Relaxed structures from a DFT study of Ga on Si's site at the Si core of the basal 90° Shockley partial in SiC (P63mc)

They can include metastable forms and reference structures, such as a clean host or a free molecule. Learned potentials proposed many of the starting structures, and made any amorphous part.

The defect in the dipole's cell (C448GaSi447, charge +1), relaxed in r2SCAN:
896
Lattice="19.5527 -20.1928 -1.5565 17.7566 20.1928 1.5522 0 0 12.3107" pbc="T T T"
Si 8.973 -2.385 -0.185
C 8.888 -5.503 -0.063
C 17.577 -17.963 -0.017
Si 19.372 -17.342 -0.011
C 19.455 -15.449 -0.012
Si 15.947 -14.786 -0.014
Si 21.245 -14.825 -0.012
C 15.972 -12.899 -0.013
C 21.283 -12.924 -0.013
Si 14.21 -12.265 -0.013
Si 19.513 -12.289 -0.012
Si 24.853 -12.314 -0.019
C 14.205 -10.396 -0.013
C 19.519 -10.397 -0.011
C 24.863 -10.403 -0.013
Si 12.43 -9.784 -0.015
Si 17.742 -9.765 -0.011
Si 23.081 -9.764 -0.011
Si 28.432 -9.763 -0.015
C 12.41 -7.913 -0.02
C 17.717 -7.873 -0.009
C 23.068 -7.856 -0.007
C 28.439 -7.834 -0.008
Si 8.881 -7.35 -0.036
Si 14.169 -7.279 -0.012
Si 19.486 -7.245 -0.007
Si 24.85 -7.214 -0.006
Si 30.231 -7.207 -0.017
C 14.127 -5.404 -0.007
C 19.431 -5.354 -0.004
C 24.813 -5.311 -0.001
C 30.256 -5.29 -0.023
Si 10.642 -4.885 -0.019
Si 5.407 -4.811 -0.022
Si 15.871 -4.748 -0.004
Si 21.196 -4.716 -0.003
Si 32.076 -4.686 -0.015
Si 26.6 -4.642 0.013
C 10.652 -3.055 -0.008
C 5.489 -2.926 -0.019
C 15.772 -2.857 0.005
C 21.083 -2.816 -0.002
C 26.485 -2.753 -0.013
C 32.172 -2.775 -0.03
Si 13.987 -2.253 0.006
Si 3.789 -2.238 0.009
Si 19.264 -2.205 0.002
Si 24.67 -2.18 0.011
Si 30.378 -2.12 -0.02
C 13.786 -0.366 0.03
C 19.066 -0.316 0.006
C 24.381 -0.266 0.006
C 36.006 -0.302 -0.008
C 4.053 -0.346 0.07
Si 5.932 0.243 0.122
Si 11.991 0.229 0.072
Si 27.488 0.585 0.11
Si 9.406 0.205 1.202
C 8.071 -3.027 1.362
C 8.969 2.095 1.413
C 20.23 -17.981 1.531
C 22.12 -15.468 1.528
C 16.806 -15.43 1.524
Si 23.921 -14.854 1.521
Si 18.587 -14.807 1.526
C 13.328 -12.874 1.525
C 18.623 -12.912 1.526
C 23.953 -12.942 1.521
Si 16.859 -12.278 1.526
Si 22.178 -12.3 1.526
C 11.549 -10.406 1.524
C 16.859 -10.396 1.527
C 22.188 -10.4 1.528
C 27.539 -10.412 1.523
Si 9.772 -9.803 1.522
Si 15.085 -9.772 1.527
Si 20.407 -9.766 1.529
Si 25.76 -9.759 1.526
C 9.763 -7.94 1.51
C 15.061 -7.89 1.526
C 20.386 -7.866 1.532
C 25.758 -7.838 1.532
Si 11.528 -7.321 1.525
Si 16.822 -7.256 1.53
Si 22.162 -7.236 1.533
Si 27.545 -7.183 1.535
C 6.255 -5.456 1.515
C 11.507 -5.462 1.529
C 16.769 -5.371 1.534
C 22.11 -5.339 1.536
C 27.546 -5.26 1.546
Si 8.027 -4.875 1.456
Si 13.239 -4.785 1.531
Si 18.523 -4.729 1.536
Si 23.885 -4.699 1.539
Si 29.384 -4.638 1.531
C 2.887 -2.871 1.54
C 13.166 -2.895 1.544
C 18.411 -2.834 1.54
C 23.773 -2.794 1.543
C 29.535 -2.761 1.526
Si 6.371 -2.358 1.525
Si 11.395 -2.309 1.527
Si 16.608 -2.218 1.546
Si 21.94 -2.195 1.541
Si 33.114 -2.175 1.523
C 1.342 -0.317 1.549
C 21.712 -0.299 1.541
C 33.35 -0.277 1.497
Si 19.895 0.326 1.546
Si 35.159 0.338 1.522
Si 24.918 0.52 1.55
Si 29.914 0.459 1.51
C 3.353 2.193 1.55
C 19.736 2.218 1.547
C 30.085 2.328 1.546
Si 5.183 2.795 1.543
Si 10.754 2.757 1.516
Si 16.156 2.822 1.549
Si 21.473 2.87 1.549
Si 31.872 2.915 1.538
C 5.249 4.695 1.535
C 10.69 4.659 1.531
C 16.071 4.712 1.544
C 21.403 4.747 1.547
C 31.925 4.794 1.538
Si 7.057 5.306 1.508
Si 12.47 5.316 1.54
Si 17.839 5.356 1.545
Si 28.433 5.469 1.544
C 7.077 7.227 1.527
C 12.445 7.226 1.541
C 17.8 7.25 1.544
C 23.123 7.277 1.545
C 28.426 7.327 1.539
Si 10.655 7.853 1.538
Si 16.013 7.871 1.543
Si 21.343 7.887 1.544
Si 26.653 7.922 1.544
C 10.657 9.771 1.541
C 16.007 9.765 1.544
C 21.33 9.763 1.542
C 26.644 9.779 1.536
Si 14.228 10.403 1.543
Si 19.557 10.396 1.543
Si 24.867 10.386 1.539
C 14.25 12.31 1.546
C 19.571 12.286 1.544
C 24.865 12.251 1.534
Si 16.038 12.93 1.545
Si 21.346 12.899 1.541
C 16.093 14.825 1.547
C 21.388 14.78 1.542
Si 17.89 15.45 1.548
Si 16.255 17.994 1.549
Ga 27.603 -2.128 1.585
C 11.156 -0.42 1.594
C 16.396 -0.331 1.562
Si 3.151 0.302 1.566
Si 14.571 0.285 1.585
C 14.386 2.178 1.552
C 24.96 2.331 1.56
Si 26.706 2.978 1.604
C 26.673 4.828 1.559
Si 23.15 5.402 1.551
C 18.003 17.347 1.553
C 27.984 -0.114 1.677
C 6.744 -0.523 1.758
C 8.277 -0.527 2.471
Si 8.807 -2.356 2.905
Si 8.881 -7.337 3.044
C 8.877 -5.478 3.019
Si 10.616 -4.829 3.05
C 30.768 -0.24 2.99
Si 32.544 0.369 3.037
Si 7.943 2.718 2.971
C 7.955 4.64 3.026
C 17.572 -17.963 3.061
Si 19.367 -17.341 3.066
C 19.452 -15.449 3.065
Si 15.953 -14.778 3.065
Si 21.242 -14.825 3.065
C 15.977 -12.895 3.065
C 21.281 -12.923 3.065
Si 14.211 -12.27 3.067
Si 19.512 -12.289 3.066
Si 24.855 -12.316 3.058
C 14.206 -10.4 3.066
C 19.518 -10.398 3.068
C 24.865 -10.404 3.065
Si 12.432 -9.789 3.063
Si 17.741 -9.766 3.067
Si 23.081 -9.764 3.067
Si 28.431 -9.762 3.064
C 12.417 -7.923 3.059
C 17.716 -7.874 3.069
C 23.069 -7.855 3.071
C 28.439 -7.832 3.073
Si 14.172 -7.28 3.063
Si 19.485 -7.246 3.071
Si 24.851 -7.213 3.071
Si 30.231 -7.206 3.074
C 14.131 -5.404 3.066
C 19.429 -5.355 3.075
C 24.814 -5.31 3.076
C 30.257 -5.29 3.083
Si 5.408 -4.817 3.064
Si 15.871 -4.746 3.073
Si 21.193 -4.718 3.076
Si 32.081 -4.693 3.073
Si 26.6 -4.63 3.087
C 5.495 -2.94 3.072
C 10.574 -2.935 3.057
C 15.769 -2.852 3.082
C 21.076 -2.82 3.079
C 32.187 -2.793 3.083
Si 3.784 -2.248 3.079
Si 13.978 -2.247 3.088
Si 19.26 -2.204 3.081
Si 24.665 -2.18 3.082
Si 30.407 -2.127 3.053
C 3.971 -0.351 3.109
C 13.702 -0.365 3.142
C 19.053 -0.317 3.079
C 24.379 -0.274 3.071
C 35.996 -0.301 3.071
Si 5.765 0.24 3.146
Si 0.503 0.321 3.091
Si 17.248 0.311 3.09
Si 22.51 0.358 3.086
C 6.069 2.13 3.067
C 11.665 2.12 3.087
C 17.076 2.204 3.085
C 22.366 2.243 3.089
C 32.705 2.261 3.069
Si 2.488 2.829 3.091
Si 13.455 2.783 3.091
Si 18.827 2.844 3.084
Si 24.084 2.924 3.127
Si 34.487 2.874 3.072
Si 29.289 3.023 3.097
C 13.38 4.681 3.081
C 18.745 4.729 3.083
C 24.042 4.788 3.094
C 29.305 4.866 3.08
Si 9.76 5.278 3.065
Si 15.158 5.336 3.084
Si 20.501 5.375 3.085
Si 25.791 5.443 3.101
Si 31.078 5.449 3.079
C 9.759 7.207 3.075
C 15.124 7.238 3.082
C 20.466 7.261 3.082
C 25.774 7.306 3.084
Si 7.978 7.861 3.069
Si 13.333 7.861 3.082
Si 18.683 7.879 3.082
Si 23.997 7.904 3.083
Si 29.313 7.927 3.08
C 13.332 9.767 3.082
C 18.673 9.765 3.082
C 23.984 9.768 3.078
Si 11.552 10.419 3.081
Si 16.898 10.4 3.082
Si 22.211 10.391 3.08
C 11.566 12.343 3.084
C 16.918 12.298 3.083
C 22.216 12.269 3.079
Si 18.698 12.918 3.083
Si 23.989 12.87 3.073
Si 13.363 12.953 3.083
C 18.752 14.808 3.085
C 13.407 14.857 3.083
Si 20.537 15.427 3.083
Si 15.218 15.468 3.085
C 15.326 17.369 3.086
Si 18.91 17.979 3.093
C 26.48 -2.738 3.161
Si 11.821 0.221 3.189
C 27.539 2.404 3.159
Si 27.856 0.597 3.452
Si 8.339 0.214 4.293
C 8.057 -3.006 4.496
Si 29.958 0.541 4.471
C 8.797 2.081 4.503
C 20.229 -17.979 4.604
Si 22.038 -17.361 4.609
C 22.119 -15.466 4.602
C 16.805 -15.433 4.603
Si 23.92 -14.852 4.596
Si 18.586 -14.809 4.605
C 13.323 -12.885 4.604
C 18.622 -12.913 4.605
C 23.953 -12.941 4.597
Si 16.859 -12.279 4.605
Si 22.178 -12.299 4.603
C 11.55 -10.405 4.601
C 16.859 -10.396 4.606
C 22.188 -10.399 4.606
C 27.538 -10.413 4.599
Si 9.773 -9.803 4.596
Si 15.085 -9.77 4.604
Si 20.407 -9.765 4.607
Si 25.759 -9.759 4.604
C 9.764 -7.942 4.582
C 15.06 -7.888 4.604
C 20.387 -7.864 4.61
C 25.757 -7.837 4.61
Si 11.527 -7.319 4.588
Si 16.821 -7.255 4.608
Si 22.164 -7.232 4.61
Si 27.542 -7.186 4.614
C 6.256 -5.462 4.596
C 11.505 -5.456 4.582
C 16.768 -5.37 4.612
C 22.114 -5.334 4.616
C 27.529 -5.256 4.628
Si 8.019 -4.866 4.556
Si 13.246 -4.796 4.605
Si 18.522 -4.729 4.615
Si 23.89 -4.686 4.616
Si 29.331 -4.612 4.604
C 2.889 -2.866 4.62
C 13.181 -2.916 4.615
C 18.409 -2.834 4.62
C 23.774 -2.781 4.627
C 29.325 -2.634 4.597
Si 11.414 -2.363 4.627
Si 6.375 -2.298 4.608
Si 16.609 -2.218 4.622
Si 21.935 -2.189 4.622
Si 33.127 -2.176 4.606
C 1.356 -0.318 4.639
C 16.409 -0.331 4.629
C 21.681 -0.302 4.607
C 33.342 -0.279 4.592
Si 14.597 0.288 4.643
Si 19.881 0.326 4.616
Si 35.152 0.339 4.609
Si 25.111 0.384 4.645
C 3.367 2.187 4.633
C 14.402 2.18 4.625
C 19.725 2.219 4.622
C 24.965 2.281 4.645
C 30.142 2.391 4.616
Si 10.685 2.685 4.599
Si 5.203 2.781 4.627
Si 16.163 2.825 4.624
Si 21.462 2.868 4.628
Si 31.896 2.942 4.614
C 10.657 4.619 4.611
C 5.256 4.685 4.615
C 16.076 4.713 4.621
C 21.398 4.749 4.623
C 26.664 4.842 4.647
C 31.941 4.812 4.615
Si 7.064 5.292 4.588
Si 12.453 5.296 4.617
Si 17.841 5.357 4.622
Si 23.143 5.414 4.627
Si 28.43 5.459 4.63
C 7.08 7.219 4.604
C 12.437 7.215 4.618
C 17.802 7.251 4.621
C 23.119 7.286 4.62
C 28.427 7.322 4.621
Si 10.652 7.854 4.614
Si 16.014 7.871 4.62
Si 21.34 7.891 4.621
Si 26.653 7.919 4.623
C 10.657 9.772 4.618
C 16.007 9.765 4.621
C 21.328 9.765 4.619
C 26.643 9.776 4.613
Si 14.229 10.405 4.62
Si 19.556 10.397 4.621
Si 24.868 10.387 4.616
C 14.249 12.313 4.621
C 19.57 12.286 4.621
C 24.866 12.255 4.611
Si 16.038 12.931 4.622
Si 21.345 12.898 4.619
C 16.093 14.827 4.624
C 21.387 14.779 4.62
Si 17.889 15.451 4.625
C 18.001 17.35 4.631
Si 16.251 17.994 4.628
Si 27.355 -2.087 4.666
C 6.593 -0.403 4.687
Si 3.178 0.297 4.665
Si 26.672 2.989 4.681
C 11.026 -0.533 4.838
C 26.882 -0.232 4.788
C 9.483 -0.554 5.513
Si 8.973 -2.385 5.97
C 17.579 -17.964 6.137
Si 19.372 -17.342 6.144
C 19.455 -15.45 6.143
Si 15.944 -14.791 6.141
Si 21.245 -14.825 6.143
C 15.971 -12.902 6.143
C 21.283 -12.924 6.142
Si 14.209 -12.269 6.141
Si 19.513 -12.289 6.143
Si 24.853 -12.314 6.136
C 14.204 -10.397 6.141
C 19.519 -10.397 6.145
C 24.864 -10.402 6.142
Si 12.43 -9.784 6.139
Si 17.742 -9.765 6.144
Si 23.083 -9.761 6.145
Si 28.432 -9.766 6.139
C 12.41 -7.912 6.136
C 17.717 -7.873 6.146
C 23.072 -7.849 6.149
C 28.441 -7.838 6.147
Si 8.881 -7.35 6.119
Si 14.169 -7.279 6.143
Si 19.486 -7.244 6.149
Si 24.856 -7.206 6.149
Si 30.232 -7.21 6.137
C 8.888 -5.503 6.092
C 14.128 -5.403 6.148
C 30.257 -5.291 6.132
Si 10.642 -4.885 6.136
Si 5.407 -4.811 6.133
Si 32.078 -4.692 6.141
C 10.652 -3.055 6.147
C 5.489 -2.926 6.136
C 32.158 -2.783 6.135
Si 30.367 -2.117 6.116
C 24.227 -0.268 6.131
C 36.001 -0.303 6.144
C 30.638 -0.218 6.066
Si 32.495 0.373 6.116
C 11.692 2.121 6.143
C 32.699 2.259 6.149
Si 7.954 2.722 6.09
C 7.959 4.643 6.125
Si 9.76 5.282 6.145
Si 7.978 7.86 6.146
C 19.43 -5.353 6.153
C 24.824 -5.291 6.158
Si 15.871 -4.747 6.152
Si 21.193 -4.714 6.155
Si 26.616 -4.626 6.185
C 15.773 -2.856 6.161
C 21.073 -2.816 6.16
Si 13.987 -2.253 6.161
Si 3.789 -2.238 6.165
Si 19.258 -2.202 6.161
Si 24.635 -2.132 6.181
C 13.788 -0.365 6.186
C 4.053 -0.346 6.225
C 19.055 -0.314 6.166
Si 11.992 0.23 6.228
Si 0.496 0.322 6.164
Si 17.24 0.311 6.174
Si 22.485 0.347 6.151
C 6.099 2.139 6.183
C 17.072 2.203 6.167
C 22.349 2.244 6.16
C 27.52 2.357 6.22
Si 13.468 2.795 6.155
Si 18.826 2.841 6.165
Si 24.065 2.937 6.164
Si 34.484 2.87 6.154
Si 29.274 2.955 6.17
C 13.385 4.688 6.157
C 18.745 4.728 6.162
C 24.031 4.803 6.159
C 29.296 4.825 6.163
Si 15.162 5.339 6.159
Si 20.502 5.374 6.163
Si 31.068 5.432 6.156
Si 25.783 5.453 6.177
C 9.759 7.209 6.152
C 15.126 7.239 6.159
C 20.466 7.261 6.161
C 25.77 7.315 6.164
Si 13.334 7.859 6.156
Si 18.683 7.879 6.161
Si 23.994 7.907 6.161
Si 29.313 7.928 6.157
C 13.334 9.765 6.157
C 18.672 9.764 6.16
C 23.983 9.77 6.155
Si 11.554 10.413 6.158
Si 16.897 10.4 6.16
Si 22.21 10.392 6.158
C 11.573 12.331 6.162
C 16.917 12.298 6.161
C 22.216 12.27 6.157
Si 13.366 12.948 6.162
Si 18.698 12.919 6.16
Si 23.989 12.867 6.152
C 13.414 14.849 6.165
C 18.752 14.809 6.162
Si 20.537 15.43 6.162
Si 15.222 15.467 6.164
C 15.334 17.367 6.169
Si 18.911 17.979 6.173
C 26.559 -2.682 6.254
Si 5.932 0.243 6.277
Si 27.172 0.54 6.515
Si 9.406 0.205 7.357
C 8.071 -3.027 7.517
Si 8.028 -4.875 7.612
Si 25.085 0.533 7.57
C 8.97 2.095 7.568
C 20.231 -17.981 7.686
C 22.12 -15.468 7.683
C 16.808 -15.43 7.679
Si 23.921 -14.854 7.677
Si 18.588 -14.807 7.68
C 13.327 -12.876 7.68
C 18.623 -12.912 7.681
C 23.953 -12.942 7.677
Si 16.859 -12.278 7.68
Si 22.179 -12.298 7.681
C 11.549 -10.404 7.679
C 16.859 -10.396 7.681
C 22.189 -10.397 7.683
C 27.539 -10.413 7.678
Si 9.772 -9.802 7.677
Si 15.085 -9.772 7.681
Si 20.407 -9.764 7.684
Si 25.759 -9.76 7.681
C 9.763 -7.94 7.665
C 15.061 -7.89 7.681
C 20.388 -7.864 7.687
C 25.76 -7.837 7.687
Si 11.528 -7.321 7.68
Si 16.822 -7.256 7.685
Si 22.164 -7.231 7.688
Si 27.548 -7.196 7.689
C 6.255 -5.455 7.67
C 11.507 -5.461 7.685
C 16.769 -5.37 7.69
C 22.113 -5.334 7.693
C 27.554 -5.274 7.699
Si 13.239 -4.785 7.686
Si 18.522 -4.728 7.693
Si 23.887 -4.685 7.695
Si 29.382 -4.663 7.685
C 2.887 -2.871 7.695
C 13.167 -2.895 7.699
C 18.408 -2.833 7.7
C 23.768 -2.786 7.704
C 29.45 -2.761 7.684
Si 6.371 -2.358 7.681
Si 11.395 -2.309 7.683
Si 16.607 -2.217 7.703
Si 21.933 -2.183 7.7
Si 33.112 -2.176 7.678
C 11.156 -0.42 7.749
C 1.34 -0.317 7.703
C 16.398 -0.331 7.723
C 21.695 -0.296 7.705
C 33.351 -0.28 7.651
Si 3.15 0.302 7.721
Si 14.572 0.286 7.744
Si 19.895 0.327 7.708
Si 35.159 0.337 7.676
Si 29.935 0.396 7.664
C 3.353 2.193 7.705
C 14.387 2.178 7.708
C 19.73 2.219 7.704
C 30.089 2.291 7.704
C 24.918 2.385 7.709
Si 5.183 2.795 7.699
Si 10.754 2.757 7.671
Si 16.157 2.822 7.705
Si 21.469 2.866 7.702
Si 31.866 2.9 7.692
Si 26.666 3.001 7.741
C 5.249 4.695 7.69
C 10.69 4.659 7.686
C 16.072 4.712 7.7
C 21.4 4.748 7.703
C 31.923 4.784 7.694
C 26.668 4.853 7.721
Si 7.057 5.306 7.663
Si 12.471 5.315 7.695
Si 17.84 5.355 7.701
Si 23.146 5.408 7.706
Si 28.43 5.468 7.696
C 7.077 7.227 7.682
C 12.445 7.226 7.696
C 17.801 7.25 7.7
C 23.12 7.283 7.701
C 28.427 7.329 7.694
Si 10.655 7.852 7.693
Si 16.013 7.87 7.699
Si 21.342 7.889 7.7
Si 26.653 7.925 7.699
C 10.658 9.77 7.696
C 16.007 9.764 7.699
C 21.329 9.765 7.697
C 26.644 9.781 7.691
Si 14.229 10.402 7.698
Si 19.557 10.397 7.698
Si 24.866 10.386 7.694
C 14.25 12.309 7.7
C 19.571 12.287 7.699
C 24.864 12.252 7.689
Si 16.039 12.93 7.7
Si 21.345 12.9 7.696
C 16.094 14.825 7.703
C 21.388 14.781 7.697
Si 17.89 15.45 7.703
C 18.003 17.347 7.709
Si 16.254 17.993 7.705
Si 27.656 -2.107 7.751
C 6.744 -0.523 7.913
C 28.167 -0.242 7.87
C 8.277 -0.526 8.626
Si 8.807 -2.356 9.061
Si 7.943 2.718 9.127
C 17.574 -17.962 9.218
Si 19.369 -17.341 9.222
C 19.453 -15.448 9.22
Si 15.957 -14.775 9.218
Si 21.243 -14.824 9.22
C 15.978 -12.892 9.221
C 21.282 -12.923 9.219
Si 14.213 -12.268 9.219
Si 19.512 -12.288 9.221
Si 24.855 -12.316 9.213
C 14.207 -10.399 9.22
C 19.518 -10.397 9.222
C 24.865 -10.404 9.219
Si 12.432 -9.789 9.218
Si 17.741 -9.766 9.222
Si 23.083 -9.762 9.222
Si 28.432 -9.766 9.219
C 12.416 -7.923 9.214
C 17.717 -7.874 9.224
C 23.073 -7.85 9.226
C 28.441 -7.838 9.227
Si 8.881 -7.337 9.2
Si 14.171 -7.28 9.219
Si 19.486 -7.244 9.226
Si 24.856 -7.208 9.227
Si 30.233 -7.211 9.229
C 8.877 -5.478 9.175
C 14.13 -5.404 9.221
C 19.43 -5.354 9.23
C 24.827 -5.294 9.229
C 30.26 -5.292 9.237
Si 5.408 -4.817 9.219
Si 10.616 -4.829 9.205
Si 15.871 -4.746 9.229
Si 21.194 -4.714 9.232
Si 32.085 -4.699 9.227
Si 26.62 -4.635 9.226
C 5.495 -2.94 9.227
C 10.574 -2.935 9.212
C 15.768 -2.853 9.238
C 21.075 -2.817 9.238
C 32.177 -2.8 9.231
C 26.57 -2.695 9.211
Si 3.784 -2.248 9.235
Si 13.977 -2.247 9.244
Si 19.261 -2.204 9.239
Si 24.682 -2.135 9.207
Si 30.404 -2.122 9.225
C 19.064 -0.316 9.246
C 35.995 -0.301 9.227
C 24.421 -0.24 9.174
C 30.81 -0.247 9.167
Si 0.502 0.321 9.246
Si 22.567 0.359 9.214
Si 32.564 0.365 9.204
C 6.069 2.13 9.222
C 11.665 2.12 9.243
C 17.078 2.204 9.243
C 22.363 2.245 9.243
C 32.714 2.259 9.225
Si 2.488 2.829 9.246
Si 13.455 2.783 9.247
Si 18.83 2.843 9.241
Si 34.491 2.874 9.227
Si 29.29 3.013 9.231
C 7.955 4.64 9.181
C 13.38 4.681 9.237
C 18.747 4.728 9.24
C 29.304 4.86 9.229
Si 9.76 5.278 9.22
Si 15.158 5.335 9.239
Si 20.503 5.374 9.241
Si 31.077 5.446 9.23
C 9.759 7.206 9.23
C 15.124 7.238 9.238
C 20.466 7.261 9.239
C 25.771 7.318 9.241
Si 7.978 7.859 9.225
Si 13.333 7.86 9.237
Si 18.684 7.879 9.238
Si 23.994 7.908 9.24
Si 29.314 7.929 9.232
C 13.333 9.766 9.238
C 18.673 9.764 9.237
C 23.982 9.771 9.234
Si 11.553 10.417 9.236
Si 16.898 10.399 9.238
Si 22.21 10.392 9.236
C 11.568 12.341 9.239
C 16.918 12.297 9.239
C 22.216 12.271 9.235
Si 13.365 12.95 9.238
Si 18.698 12.918 9.238
Si 23.988 12.87 9.228
C 18.752 14.808 9.241
C 13.409 14.852 9.239
Si 20.537 15.428 9.239
Si 15.22 15.466 9.24
C 15.324 17.367 9.241
Si 18.91 17.979 9.248
C 3.971 -0.35 9.264
C 13.701 -0.365 9.299
Si 5.765 0.24 9.301
Si 11.821 0.221 9.344
Si 17.253 0.311 9.252
C 27.537 2.382 9.282
Si 24.073 2.936 9.25
C 24.036 4.803 9.255
Si 25.783 5.459 9.25
Si 27.883 0.572 9.542
Si 8.339 0.214 10.448
Si 29.989 0.559 10.626
C 9.764 -7.942 10.738
Si 11.527 -7.319 10.744
C 11.505 -5.456 10.738
Si 8.019 -4.866 10.711
C 8.056 -3.006 10.651
Si 25.148 0.403 10.748
C 8.797 2.081 10.658
Si 7.064 5.292 10.743
C 20.23 -17.979 10.76
Si 22.038 -17.36 10.765
C 22.119 -15.466 10.758
C 16.806 -15.43 10.758
Si 23.92 -14.852 10.752
Si 18.588 -14.808 10.76
C 13.326 -12.878 10.759
C 18.623 -12.912 10.76
C 23.953 -12.941 10.752
Si 16.86 -12.277 10.76
Si 22.178 -12.299 10.757
C 11.549 -10.405 10.757
C 16.859 -10.395 10.761
C 22.188 -10.399 10.76
C 27.538 -10.413 10.755
Si 9.773 -9.803 10.752
Si 15.085 -9.77 10.759
Si 20.408 -9.764 10.761
Si 25.759 -9.76 10.759
C 15.06 -7.888 10.759
C 20.389 -7.863 10.764
C 25.757 -7.838 10.764
Si 16.821 -7.255 10.763
Si 22.166 -7.231 10.766
Si 27.543 -7.19 10.765
C 6.256 -5.462 10.752
C 16.768 -5.371 10.767
C 22.118 -5.331 10.768
C 27.532 -5.262 10.772
Si 13.245 -4.796 10.76
Si 18.522 -4.729 10.77
Si 23.896 -4.682 10.768
Si 29.335 -4.618 10.765
C 2.889 -2.866 10.775
C 13.18 -2.917 10.771
C 18.409 -2.835 10.776
C 23.793 -2.768 10.761
C 29.33 -2.636 10.76
Si 11.413 -2.363 10.783
Si 6.375 -2.298 10.763
Si 16.609 -2.219 10.778
Si 21.952 -2.19 10.768
Si 33.13 -2.175 10.759
Si 27.37 -2.119 10.809
C 6.593 -0.403 10.842
C 1.357 -0.318 10.794
C 16.41 -0.332 10.786
C 21.746 -0.298 10.766
C 33.353 -0.278 10.759
Si 3.179 0.297 10.821
Si 14.597 0.287 10.799
Si 19.909 0.329 10.777
Si 35.158 0.339 10.77
C 3.367 2.187 10.789
C 14.402 2.18 10.781
C 19.734 2.218 10.782
C 24.976 2.29 10.781
C 30.152 2.407 10.762
Si 10.684 2.684 10.755
Si 5.203 2.781 10.782
Si 16.164 2.825 10.78
Si 21.471 2.866 10.777
Si 31.907 2.95 10.762
Si 26.676 3.006 10.786
C 10.656 4.619 10.766
C 5.256 4.685 10.77
C 16.076 4.713 10.777
C 21.402 4.747 10.782
C 26.668 4.85 10.789
C 31.945 4.818 10.769
Si 12.453 5.295 10.772
Si 17.842 5.357 10.778
Si 23.146 5.415 10.784
Si 28.433 5.467 10.773
C 7.08 7.219 10.76
C 12.437 7.215 10.773
C 17.802 7.251 10.777
C 23.12 7.286 10.781
C 28.428 7.327 10.773
Si 10.653 7.853 10.77
Si 16.014 7.871 10.776
Si 21.341 7.891 10.778
Si 26.653 7.923 10.777
C 10.658 9.77 10.773
C 16.008 9.765 10.776
C 21.328 9.765 10.775
C 26.643 9.778 10.77
Si 14.229 10.404 10.776
Si 19.556 10.397 10.776
Si 24.867 10.388 10.771
C 14.25 12.312 10.777
C 19.57 12.286 10.777
C 24.866 12.256 10.766
Si 16.039 12.93 10.777
Si 21.345 12.899 10.775
C 16.094 14.825 10.779
C 21.387 14.779 10.776
Si 17.89 15.451 10.78
C 18.002 17.35 10.785
Si 16.252 17.994 10.781
C 26.904 -0.248 10.886
C 11.025 -0.533 10.993
C 9.483 -0.554 11.669
C 30.62 -0.204 12.24
Si 7.954 2.722 12.246
Si 0.498 0.322 12.321
Si 17.244 0.311 12.326
Si 22.52 0.364 12.317
Si 32.5 0.381 12.279
C 6.099 2.139 12.338
C 11.692 2.121 12.298
C 17.075 2.203 12.322
C 22.371 2.246 12.321
C 32.699 2.266 12.305
C 27.537 2.386 12.328
Si 13.467 2.795 12.31
Si 18.829 2.841 12.32
Si 24.089 2.929 12.3
Si 34.487 2.873 12.31
Si 29.308 2.997 12.308
C 7.959 4.643 12.281
C 13.385 4.688 12.312
C 18.746 4.727 12.318
C 24.043 4.789 12.321
C 29.301 4.847 12.313
Si 9.76 5.282 12.3
Si 15.161 5.339 12.314
Si 20.502 5.374 12.318
Si 25.791 5.448 12.328
Si 31.077 5.444 12.309
C 9.76 7.209 12.307
C 15.125 7.24 12.314
C 20.466 7.26 12.317
C 25.773 7.309 12.319
Si 7.978 7.86 12.302
Si 13.334 7.859 12.311
Si 18.683 7.879 12.316
Si 23.996 7.906 12.318
Si 29.313 7.929 12.311
C 13.334 9.765 12.313
C 18.673 9.764 12.315
C 23.984 9.769 12.312
Si 11.554 10.413 12.314
Si 16.897 10.4 12.315
Si 22.211 10.391 12.313
C 11.573 12.331 12.318
C 16.917 12.298 12.317
C 22.216 12.269 12.312
Si 13.367 12.948 12.318
Si 18.698 12.919 12.316
Si 23.989 12.868 12.307
C 13.415 14.849 12.32
C 18.752 14.809 12.318
Si 20.538 15.43 12.317
Si 15.223 15.466 12.319
C 15.336 17.366 12.319
Si 18.912 17.979 12.328
